Relaxed surfaces of MgSiAs2 (I-42d)

Miller indices refer to the conventional cell with roughly a = 5.9 Å, c = 10.7 Å. A slab's termination, or an adsorbate's site, needn't be the most stable one. Unless it was free, the lattice is the bulk crystal's, which may come from another functional.

A (110) slab with N added as an adsorbate (8 As, 4 Mg, 1 N and 4 Si atoms, net moment 1 μB), relaxed in RPBE with the first 8 atoms held:
17
Lattice="6.9145 0 0 -1.6846 6.7061 0 0 0 21.0106" pbc="T T F"
As -0.715 5.71 5.612
As 3.768 2.79 6.035
Mg 3.223 0.15 6.468
Si 5.935 3.675 6.567
As 0.429 2.455 8.024
Si 2.707 3.279 8.118
Mg -1.561 6.446 8.081
As 2.838 5.669 8.413
As 3.674 2.307 10.115
Si 1.791 6.621 10.34
As -0.409 5.755 10.378
Mg -0.707 3.048 10.487
Si 0.093 0.139 12.083
Mg 2.216 3.176 12.102
N 4.215 5.711 12.64
As 2.41 5.828 12.554
As -0.012 2.222 12.963

A (110) slab with N added as an adsorbate (8 As, 4 Mg, 1 N and 4 Si atoms, net moment 1 μB), relaxed in RPBE with the first 8 atoms held:
17
Lattice="6.9145 0 0 -1.6846 6.7061 0 0 0 21.0106" pbc="T T F"
As -0.715 5.71 5.612
As 3.768 2.79 6.035
Mg 3.223 0.15 6.468
Si 5.935 3.675 6.567
As 0.429 2.455 8.024
Si 2.707 3.279 8.118
Mg -1.561 6.446 8.081
As 2.838 5.669 8.413
As 3.724 2.332 10.046
Si 1.792 6.658 10.316
As -0.417 5.668 10.372
Mg -0.563 2.941 10.524
N 2.229 6.704 11.999
Si -1.655 6.679 12.091
Mg 2.719 1.702 12.379
As 3.321 5.502 12.889
As 0.207 2.047 13.003

A (110) slab with N added as an adsorbate (8 As, 4 Mg, 1 N and 4 Si atoms), relaxed in RPBE with the first 8 atoms held:
17
Lattice="6.9145 0 0 -1.6846 6.7061 0 0 0 21.0106" pbc="T T F"
As -0.715 5.71 5.612
As 3.768 2.79 6.035
Mg 3.223 0.15 6.468
Si 5.935 3.675 6.567
As 0.429 2.455 8.024
Si 2.707 3.279 8.118
Mg -1.561 6.446 8.081
As 2.838 5.669 8.413
As 3.732 2.315 10.118
As -0.461 5.829 10.389
Si 1.829 6.621 10.397
Mg -0.631 3.107 10.46
Mg 2.243 3.6 11.856
N 0.444 2.798 12.181
Si 5.162 6.327 12.326
As 2.798 6.083 12.527
As -0.075 1.727 13.473

A (102) slab with N added as an adsorbate (16 As, 8 Mg, 1 N and 8 Si atoms, net moment 1 μB), relaxed in RPBE with the first 16 atoms held:
33
Lattice="6.0135 0 0 0 16.2346 0 0 0 20.6756" pbc="T T F"
As 4.547 2.297 5.644
As 4.843 6.068 5.808
As 4.147 14.208 5.802
As 4.472 9.861 5.999
Mg 5.691 12.243 6.548
Mg 5.668 16.207 6.532
Si 5.679 3.98 6.613
Si 5.759 8.031 6.716
Mg 3.117 5.897 7.906
Mg 3.201 1.859 7.955
As 1.651 8.102 8.041
Si 3.112 10.045 7.964
Si 3.267 14.045 7.955
As 1.847 12.052 8.097
As 1.401 3.889 8.209
As 1.687 15.892 8.229
As 4.403 9.742 9.949
As 4.741 13.945 9.925
As 4.844 1.568 10.097
As 4.626 5.524 10.144
Si 0.091 3.593 10.222
Mg 0.083 7.72 10.247
Si 0.262 15.815 10.204
Mg 0.226 11.717 10.252
Si 2.726 5.636 11.485
Mg 2.654 1.423 11.636
Si 2.756 9.688 11.64
N 1.524 10.953 11.632
Mg 2.913 13.89 11.803
As 1.441 3.785 12.194
As 1.776 7.58 12.354
As 1.114 15.652 12.385
As 2.567 11.438 13.174

A (102) slab with N added as an adsorbate (16 As, 8 Mg, 1 N and 8 Si atoms, net moment 1 μB), relaxed in RPBE with the first 16 atoms held:
33
Lattice="6.0135 0 0 0 16.2346 0 0 0 20.6756" pbc="T T F"
As 4.547 2.297 5.644
As 4.843 6.068 5.808
As 4.147 14.208 5.802
As 4.472 9.861 5.999
Mg 5.691 12.243 6.548
Mg 5.668 16.207 6.532
Si 5.679 3.98 6.613
Si 5.759 8.031 6.716
Mg 3.117 5.897 7.906
Mg 3.201 1.859 7.955
As 1.651 8.102 8.041
Si 3.112 10.045 7.964
Si 3.267 14.045 7.955
As 1.847 12.052 8.097
As 1.401 3.889 8.209
As 1.687 15.892 8.229
As 4.67 13.962 9.937
As 4.803 1.539 10.008
As 4.431 9.755 9.962
As 4.824 5.643 10.062
Si 0.043 3.546 10.212
Mg 0.202 11.787 10.24
Si 0.224 15.793 10.182
Mg 0.274 7.827 10.362
Mg 2.741 1.032 11.55
Si 3.097 5.914 11.624
Si 2.72 9.785 11.589
Mg 2.645 13.659 11.626
As 1.244 3.258 12.305
N 2.489 4.532 12.259
As 1.011 15.558 12.371
As 1.958 7.777 12.514
As 1.544 11.437 12.558

A (102) slab with N added as an adsorbate (16 As, 8 Mg, 1 N and 8 Si atoms, net moment 1 μB), relaxed in RPBE with the first 16 atoms held:
33
Lattice="6.0135 0 0 0 16.2346 0 0 0 20.6756" pbc="T T F"
As 4.547 2.297 5.644
As 4.843 6.068 5.808
As 4.147 14.208 5.802
As 4.472 9.861 5.999
Mg 5.691 12.243 6.548
Mg 5.668 16.207 6.532
Si 5.679 3.98 6.613
Si 5.759 8.031 6.716
Mg 3.117 5.897 7.906
Mg 3.201 1.859 7.955
As 1.651 8.102 8.041
Si 3.112 10.045 7.964
Si 3.267 14.045 7.955
As 1.847 12.052 8.097
As 1.401 3.889 8.209
As 1.687 15.892 8.229
As 4.831 1.589 10.037
As 4.448 9.749 10.007
As 4.646 14.027 9.953
As 4.672 5.495 10.12
Si 0.106 3.566 10.202
Si 0.222 15.859 10.203
Mg 0.168 7.707 10.305
Mg 0.172 11.904 10.26
Si 2.79 5.428 11.488
Mg 2.697 1.35 11.592
Mg 2.548 13.883 11.552
N 1.524 12.16 11.792
Si 3.092 9.295 11.895
As 1.453 3.641 12.175
As 1.874 7.312 12.413
As 1.021 15.777 12.4
As 1.51 10.756 12.854

A (102) slab (16 As, 8 Mg and 8 Si atoms), relaxed in RPBE with the first 16 atoms held:
32
Lattice="6.0135 0 0 0 16.2346 0 0 0 20.6756" pbc="T T F"
As 4.547 2.297 5.644
As 4.843 6.068 5.808
As 4.147 14.208 5.802
As 4.472 9.861 5.999
Mg 5.691 12.243 6.548
Mg 5.668 16.207 6.532
Si 5.679 3.98 6.613
Si 5.759 8.031 6.716
Mg 3.117 5.897 7.906
Mg 3.201 1.859 7.955
As 1.651 8.102 8.041
Si 3.112 10.045 7.964
Si 3.267 14.045 7.955
As 1.847 12.052 8.097
As 1.401 3.889 8.209
As 1.687 15.892 8.229
As 4.695 13.953 9.948
As 4.407 9.72 9.966
As 4.854 1.557 10.079
As 4.658 5.506 10.136
Si 0.105 3.565 10.212
Mg 0.192 11.749 10.22
Si 0.263 15.8 10.221
Mg 0.11 7.711 10.269
Si 2.753 5.576 11.458
Mg 2.684 1.366 11.63
Si 2.674 9.631 11.565
Mg 2.663 13.641 11.645
As 1.465 3.746 12.176
As 1.839 7.541 12.363
As 1.139 15.638 12.374
As 1.544 11.316 12.532
